Relaxed structures from a DFT study of SiMe3F adsorbed on hydroxylated anatase TiO2(001), with 4.7 terminal OH per nm²

They can include metastable forms and reference structures, such as a clean host or a free molecule. Learned potentials proposed many of the starting structures, and made any amorphous part.

A slab (C3FH21O78SiTi36), relaxed in r2SCAN+rVV10 with the first 63 atoms held:
140
Lattice="11.3252 0 0 0 11.3252 0 0 0 33" pbc="T T F"
H 8.209 0.358 5
H 1.219 0.565 5.51
H 5.074 3.08 5.616
O 7.602 0.597 5.709
H 11.316 2.146 5.725
O 0.296 0.587 5.818
O 3.492 0.589 5.821
H 3.692 1.567 5.768
H 7.426 2.144 5.76
O 11.254 3.138 5.788
O 4.137 3.077 5.883
O 7.269 3.125 5.881
O 0.017 5.879 6.621
O 3.733 5.895 6.627
O 7.56 5.909 6.598
O 11.28 9.149 6.622
O 3.805 9.166 6.598
O 7.571 9.197 6.658
Ti 11.31 4.165 7.205
Ti 3.755 10.856 7.22
Ti 7.536 10.867 7.233
Ti 3.772 4.221 7.28
Ti 7.527 4.213 7.252
Ti 11.322 10.812 7.269
Ti -0.001 7.499 7.414
Ti 3.772 7.538 7.405
Ti 7.549 7.511 7.417
O 9.453 11.131 7.65
O 5.666 11.151 7.643
O 1.909 3.917 7.657
O 9.411 4.004 7.693
O 5.644 4.198 7.778
O 5.663 7.532 7.775
O 9.434 7.519 7.785
O 1.884 7.566 7.78
O 1.871 10.9 7.752
O 3.765 3.738 9.233
O 7.541 3.722 9.218
O 11.323 3.737 9.187
O 7.551 11.246 9.197
O 11.315 11.25 9.237
O 3.781 11.277 9.204
O 3.774 7.502 9.328
O 7.546 7.479 9.333
O 11.324 7.494 9.337
Ti 1.874 3.714 9.639
Ti 9.431 3.734 9.633
Ti 5.655 11.305 9.639
Ti 9.438 11.298 9.65
Ti 5.659 3.75 9.663
Ti 1.887 7.501 9.727
Ti 5.658 7.518 9.728
Ti 9.437 7.51 9.728
Ti 1.89 11.271 9.658
O 1.877 1.839 10.058
O 5.665 1.846 10.059
O 9.434 1.844 10.06
O 1.883 5.615 10.093
O 5.657 5.631 10.125
O 9.435 5.617 10.103
O 1.894 9.389 10.119
O 5.66 9.404 10.093
O 9.427 9.398 10.096
O 5.649 11.286 11.605
O 9.447 11.295 11.639
O 1.876 3.723 11.672
O 5.668 3.723 11.694
O 9.425 3.726 11.678
O 1.89 7.51 11.671
O 5.659 7.517 11.699
O 9.424 7.508 11.687
O 1.877 11.292 11.657
Ti 1.888 9.412 12.038
Ti 5.657 9.409 12.03
Ti 9.428 9.415 12.028
Ti 5.655 1.829 12.08
Ti 1.884 1.86 12.109
Ti 9.434 1.868 12.097
Ti 1.88 5.61 12.097
Ti 5.667 5.588 12.126
Ti 9.429 5.602 12.126
O 3.771 9.414 12.437
O 7.544 9.412 12.425
O 11.322 9.368 12.425
O 3.767 1.843 12.528
O 7.553 1.814 12.508
O 11.315 1.831 12.549
O 3.776 5.618 12.533
O 11.32 5.596 12.541
O 7.539 5.62 12.578
O 5.669 1.424 13.973
O 1.891 6.022 13.996
O 1.879 9.414 13.994
O 9.435 9.422 13.976
O 5.66 9.465 13.982
O 1.889 1.692 14.081
O 9.412 1.711 14.089
O 5.631 5.787 14.119
O 9.45 5.866 14.069
Ti 7.544 9.402 14.348
Ti 11.319 9.387 14.334
Ti 3.773 9.425 14.357
Ti 3.789 1.412 14.508
Ti 7.542 1.389 14.477
Ti 11.322 1.441 14.524
Ti 0.006 6.072 14.511
Ti 3.77 6.095 14.484
Ti 7.555 6.055 14.564
O 3.803 7.773 15.123
O 7.531 7.774 15.133
O 11.304 7.779 15.147
O 7.594 11.052 15.139
O 11.311 11.092 15.073
O 3.732 11.054 15.162
O 4.076 2.489 15.893
O 7.175 2.511 15.886
O 0.223 4.993 15.897
O 3.416 4.965 15.904
H 3.857 3.464 15.963
O 7.615 5.055 16.003
O 11.309 2.44 16.06
H 6.231 2.515 16.136
H 0.077 4.017 16.053
H 7.546 4.064 16.056
H 2.476 4.952 16.155
H 9.569 10.263 16.735
H 1.708 10.29 16.767
H 11.281 1.966 16.911
H 1.482 8.737 17.586
H 9.784 8.718 17.572
C 1.525 9.819 17.735
C 9.735 9.801 17.71
F 11.274 0.75 18.256
H 8.859 10.021 18.325
H 2.387 10.037 18.368
Si 11.282 10.457 18.499
C 11.269 10.22 20.338
H 11.272 9.156 20.586
H 0.823 10.671 20.803
H 10.38 10.664 20.789

A slab (C3FH21O78SiTi36), relaxed in r2SCAN+rVV10 with the first 63 atoms held:
140
Lattice="11.3252 0 0 0 11.3252 0 0 0 33" pbc="T T F"
H 8.209 0.358 5
H 1.219 0.565 5.51
H 5.074 3.08 5.616
O 7.602 0.597 5.709
H 11.316 2.146 5.725
O 0.296 0.587 5.818
O 3.492 0.589 5.821
H 3.692 1.567 5.768
H 7.426 2.144 5.76
O 11.254 3.138 5.788
O 4.137 3.077 5.883
O 7.269 3.125 5.881
O 0.017 5.879 6.621
O 3.733 5.895 6.627
O 7.56 5.909 6.598
O 11.28 9.149 6.622
O 3.805 9.166 6.598
O 7.571 9.197 6.658
Ti 11.31 4.165 7.205
Ti 3.755 10.856 7.22
Ti 7.536 10.867 7.233
Ti 3.772 4.221 7.28
Ti 7.527 4.213 7.252
Ti 11.322 10.812 7.269
Ti -0.001 7.499 7.414
Ti 3.772 7.538 7.405
Ti 7.549 7.511 7.417
O 9.453 11.131 7.65
O 5.666 11.151 7.643
O 1.909 3.917 7.657
O 9.411 4.004 7.693
O 5.644 4.198 7.778
O 5.663 7.532 7.775
O 9.434 7.519 7.785
O 1.884 7.566 7.78
O 1.871 10.9 7.752
O 3.765 3.738 9.233
O 7.541 3.722 9.218
O 11.323 3.737 9.187
O 7.551 11.246 9.197
O 11.315 11.25 9.237
O 3.781 11.277 9.204
O 3.774 7.502 9.328
O 7.546 7.479 9.333
O 11.324 7.494 9.337
Ti 1.874 3.714 9.639
Ti 9.431 3.734 9.633
Ti 5.655 11.305 9.639
Ti 9.438 11.298 9.65
Ti 5.659 3.75 9.663
Ti 1.887 7.501 9.727
Ti 5.658 7.518 9.728
Ti 9.437 7.51 9.728
Ti 1.89 11.271 9.658
O 1.877 1.839 10.058
O 5.665 1.846 10.059
O 9.434 1.844 10.06
O 1.883 5.615 10.093
O 5.657 5.631 10.125
O 9.435 5.617 10.103
O 1.894 9.389 10.119
O 5.66 9.404 10.093
O 9.427 9.398 10.096
O 5.636 11.286 11.61
O 9.457 11.293 11.641
O 1.889 3.721 11.666
O 5.663 3.721 11.694
O 9.4 3.723 11.667
O 1.884 7.512 11.67
O 5.658 7.519 11.699
O 9.449 7.506 11.694
O 1.88 11.295 11.66
Ti 1.886 9.414 12.041
Ti 5.667 9.41 12.034
Ti 9.464 9.412 12.046
Ti 5.642 1.83 12.08
Ti 1.881 1.864 12.101
Ti 9.417 1.865 12.084
Ti 1.884 5.613 12.09
Ti 5.665 5.591 12.122
Ti 9.425 5.594 12.121
O 3.776 9.41 12.443
O 7.56 9.411 12.421
O 3.753 1.829 12.538
O 7.538 1.782 12.487
O 11.309 1.836 12.521
O 3.778 5.622 12.525
O 11.321 5.568 12.519
O 0.016 9.384 12.47
O 7.534 5.638 12.565
O 5.663 1.491 13.992
O 1.893 6.025 13.981
O 1.893 9.412 13.997
O 9.451 9.412 13.985
O 5.674 9.471 13.986
O 1.866 1.766 14.105
O 9.39 1.792 14.075
O 5.629 5.771 14.118
O 9.442 5.758 14.07
Ti 7.576 9.399 14.333
Ti 0.045 9.398 14.406
Ti 3.792 9.433 14.358
Ti 3.777 1.437 14.525
Ti 7.538 1.397 14.462
Ti 11.311 1.503 14.481
Ti 0.002 6.026 14.484
Ti 3.768 6.097 14.48
Ti 7.552 6.037 14.558
O 11.202 11.161 14.976
O 11.213 7.711 15.064
O 3.816 7.777 15.118
O 7.549 7.757 15.108
O 3.733 11.074 15.148
O 7.61 11.063 15.114
O 4.044 2.492 15.929
O 7.241 2.492 15.924
O 0.303 5.015 15.926
O 3.395 4.98 15.902
H 3.84 3.471 15.99
H 0.139 4.034 16.038
O 7.594 5.057 16.019
O 11.188 2.502 16.055
H 7.54 4.066 16.061
H 2.446 4.969 16.13
H 6.312 2.476 16.216
H 10.392 2.389 16.587
F 1.035 9.484 16.563
H 9.449 8.456 17.023
H 9.519 10.225 17.16
C 9.784 9.284 17.652
H 0.507 6.746 17.815
Si 0.279 9.187 17.995
C 0.839 7.507 18.525
H 1.929 7.462 18.587
H 9.219 9.235 18.587
H 0.603 0.202 18.686
C 0.862 10.552 19.105
H 1.947 10.521 19.229
H 0.437 7.25 19.508
H 0.41 10.48 20.097

A slab (C3FH21O78SiTi36), relaxed in r2SCAN+rVV10 with the first 63 atoms held:
140
Lattice="11.3252 0 0 0 11.3252 0 0 0 33" pbc="T T F"
H 8.209 0.358 5
H 1.219 0.565 5.51
H 5.074 3.08 5.616
O 7.602 0.597 5.709
H 11.316 2.146 5.725
O 0.296 0.587 5.818
O 3.492 0.589 5.821
H 3.692 1.567 5.768
H 7.426 2.144 5.76
O 11.254 3.138 5.788
O 4.137 3.077 5.883
O 7.269 3.125 5.881
O 0.017 5.879 6.621
O 3.733 5.895 6.627
O 7.56 5.909 6.598
O 11.28 9.149 6.622
O 3.805 9.166 6.598
O 7.571 9.197 6.658
Ti 11.31 4.165 7.205
Ti 3.755 10.856 7.22
Ti 7.536 10.867 7.233
Ti 3.772 4.221 7.28
Ti 7.527 4.213 7.252
Ti 11.322 10.812 7.269
Ti -0.001 7.499 7.414
Ti 3.772 7.538 7.405
Ti 7.549 7.511 7.417
O 9.453 11.131 7.65
O 5.666 11.151 7.643
O 1.909 3.917 7.657
O 9.411 4.004 7.693
O 5.644 4.198 7.778
O 5.663 7.532 7.775
O 9.434 7.519 7.785
O 1.884 7.566 7.78
O 1.871 10.9 7.752
O 3.765 3.738 9.233
O 7.541 3.722 9.218
O 11.323 3.737 9.187
O 7.551 11.246 9.197
O 11.315 11.25 9.237
O 3.781 11.277 9.204
O 3.774 7.502 9.328
O 7.546 7.479 9.333
O 11.324 7.494 9.337
Ti 1.874 3.714 9.639
Ti 9.431 3.734 9.633
Ti 5.655 11.305 9.639
Ti 9.438 11.298 9.65
Ti 5.659 3.75 9.663
Ti 1.887 7.501 9.727
Ti 5.658 7.518 9.728
Ti 9.437 7.51 9.728
Ti 1.89 11.271 9.658
O 1.877 1.839 10.058
O 5.665 1.846 10.059
O 9.434 1.844 10.06
O 1.883 5.615 10.093
O 5.657 5.631 10.125
O 9.435 5.617 10.103
O 1.894 9.389 10.119
O 5.66 9.404 10.093
O 9.427 9.398 10.096
O 5.66 11.29 11.619
O 9.433 11.293 11.636
O 1.867 3.721 11.672
O 5.638 3.722 11.682
O 9.451 3.722 11.674
O 1.884 7.514 11.671
O 5.677 7.516 11.703
O 9.427 7.507 11.689
O 1.884 11.29 11.655
Ti 1.896 9.413 12.042
Ti 5.686 9.411 12.046
Ti 9.433 9.412 12.029
Ti 5.637 1.838 12.081
Ti 1.881 1.86 12.099
Ti 9.426 1.863 12.089
Ti 1.878 5.614 12.093
Ti 5.661 5.587 12.118
Ti 9.435 5.597 12.123
O 0.004 9.385 12.434
O 3.785 9.406 12.436
O 3.745 1.815 12.528
O 7.547 1.831 12.485
O 11.314 1.786 12.537
O 3.769 5.632 12.515
O 11.322 5.607 12.538
O 7.562 9.406 12.459
O 7.54 5.583 12.556
O 5.653 1.598 13.995
O 1.893 6.023 13.991
O 1.893 9.426 14
O 9.444 9.427 13.976
O 5.679 9.473 13.989
O 9.413 1.738 14.085
O 1.866 1.752 14.103
O 5.618 5.705 14.108
O 9.451 5.834 14.07
Ti 0.012 9.408 14.346
Ti 3.803 9.433 14.346
Ti 7.595 9.4 14.396
Ti 0.003 1.445 14.502
Ti 3.776 1.446 14.531
Ti 7.534 1.456 14.455
Ti 7.542 5.993 14.534
Ti 0.008 6.089 14.511
Ti 3.769 6.087 14.475
O 7.439 7.701 15.029
O 7.504 11.127 15.039
O 3.831 7.77 15.101
O 11.305 7.789 15.143
O 3.757 11.079 15.137
O 11.3 11.102 15.087
O 0.259 5.037 15.917
O 3.407 4.981 15.911
O 3.996 2.474 15.962
O 7.267 2.503 15.968
O 11.231 2.504 16.029
H 3.823 3.458 16.015
H 0.118 4.05 16.005
O 7.608 5.058 16.032
H 7.558 4.067 16.098
H 2.466 4.986 16.161
H 6.345 2.478 16.275
H 10.499 2.335 16.634
F 8.66 9.396 16.59
H 5.72 8.449 17.004
H 5.808 10.219 17.14
C 6.055 9.275 17.635
H 8.083 6.713 17.9
Si 7.869 9.159 18.01
C 8.385 7.489 18.608
H 5.476 9.235 18.562
H 8.167 0.189 18.651
H 9.469 7.434 18.726
C 8.44 10.553 19.092
H 9.524 10.533 19.221
H 7.93 7.26 19.575
H 7.985 10.499 20.084

A slab (C3FH21O78SiTi36), relaxed in r2SCAN+rVV10 with the first 63 atoms held:
140
Lattice="11.3252 0 0 0 11.3252 0 0 0 33" pbc="T T F"
H 8.209 0.358 5
H 1.219 0.565 5.51
H 5.074 3.08 5.616
O 7.602 0.597 5.709
H 11.316 2.146 5.725
O 0.296 0.587 5.818
O 3.492 0.589 5.821
H 3.692 1.567 5.768
H 7.426 2.144 5.76
O 11.254 3.138 5.788
O 4.137 3.077 5.883
O 7.269 3.125 5.881
O 0.017 5.879 6.621
O 3.733 5.895 6.627
O 7.56 5.909 6.598
O 11.28 9.149 6.622
O 3.805 9.166 6.598
O 7.571 9.197 6.658
Ti 11.31 4.165 7.205
Ti 3.755 10.856 7.22
Ti 7.536 10.867 7.233
Ti 3.772 4.221 7.28
Ti 7.527 4.213 7.252
Ti 11.322 10.812 7.269
Ti -0.001 7.499 7.414
Ti 3.772 7.538 7.405
Ti 7.549 7.511 7.417
O 9.453 11.131 7.65
O 5.666 11.151 7.643
O 1.909 3.917 7.657
O 9.411 4.004 7.693
O 5.644 4.198 7.778
O 5.663 7.532 7.775
O 9.434 7.519 7.785
O 1.884 7.566 7.78
O 1.871 10.9 7.752
O 3.765 3.738 9.233
O 7.541 3.722 9.218
O 11.323 3.737 9.187
O 7.551 11.246 9.197
O 11.315 11.25 9.237
O 3.781 11.277 9.204
O 3.774 7.502 9.328
O 7.546 7.479 9.333
O 11.324 7.494 9.337
Ti 1.874 3.714 9.639
Ti 9.431 3.734 9.633
Ti 5.655 11.305 9.639
Ti 9.438 11.298 9.65
Ti 5.659 3.75 9.663
Ti 1.887 7.501 9.727
Ti 5.658 7.518 9.728
Ti 9.437 7.51 9.728
Ti 1.89 11.271 9.658
O 1.877 1.839 10.058
O 5.665 1.846 10.059
O 9.434 1.844 10.06
O 1.883 5.615 10.093
O 5.657 5.631 10.125
O 9.435 5.617 10.103
O 1.894 9.389 10.119
O 5.66 9.404 10.093
O 9.427 9.398 10.096
O 5.646 11.285 11.601
O 9.436 11.296 11.637
O 1.87 3.722 11.672
O 5.667 3.722 11.695
O 9.431 3.724 11.681
O 1.884 7.512 11.67
O 5.656 7.516 11.699
O 9.429 7.508 11.688
O 1.885 11.295 11.657
Ti 1.882 9.414 12.04
Ti 5.652 9.408 12.029
Ti 9.429 9.414 12.028
Ti 5.654 1.825 12.079
Ti 1.885 1.862 12.104
Ti 9.431 1.864 12.1
Ti 1.878 5.614 12.097
Ti 5.668 5.587 12.127
Ti 9.433 5.601 12.129
O 3.767 9.413 12.436
O 7.541 9.411 12.418
O 11.319 9.388 12.427
O 3.764 1.847 12.532
O 7.55 1.82 12.514
O 11.317 1.812 12.547
O 3.776 5.614 12.533
O 11.322 5.596 12.544
O 7.541 5.619 12.58
O 5.665 1.383 13.96
O 1.894 6.05 13.989
O 1.877 9.417 13.993
O 9.43 9.425 13.973
O 5.656 9.471 13.98
O 1.887 1.706 14.093
O 9.412 1.69 14.09
O 5.632 5.79 14.118
O 9.452 5.872 14.072
Ti 7.538 9.404 14.338
Ti 11.314 9.405 14.345
Ti 3.767 9.429 14.357
Ti 0.008 1.431 14.513
Ti 3.793 1.409 14.506
Ti 7.54 1.385 14.48
Ti 0.01 6.096 14.515
Ti 3.768 6.101 14.482
Ti 7.557 6.058 14.564
O 3.809 7.779 15.125
O 7.528 7.779 15.132
O 7.588 11.045 15.148
O 11.305 11.086 15.106
O 11.3 7.796 15.157
O 3.728 11.056 15.169
O 4.127 2.509 15.869
O 7.106 2.526 15.851
H 3.869 3.475 15.946
O 0.258 5.027 15.902
O 3.404 4.964 15.893
O 11.285 2.5 16.008
H 6.145 2.554 16.038
H 0.109 4.039 16.003
H 7.512 4.066 16.047
O 7.612 5.055 16.003
H 2.464 4.96 16.147
H 10.639 2.194 16.669
H 9.17 9.466 16.888
F 9.348 1.174 17.368
H 6.586 11.158 17.492
H 10.642 9.798 17.806
C 9.553 9.751 17.869
Si 8.854 0.045 18.442
C 7.004 0.096 18.466
H 9.296 8.945 18.561
H 6.647 1.094 18.728
H 6.609 10.72 19.205
H 10.676 0.602 20.015
C 9.586 0.564 20.067
H 9.226 1.551 20.365
H 9.317 11.185 20.857
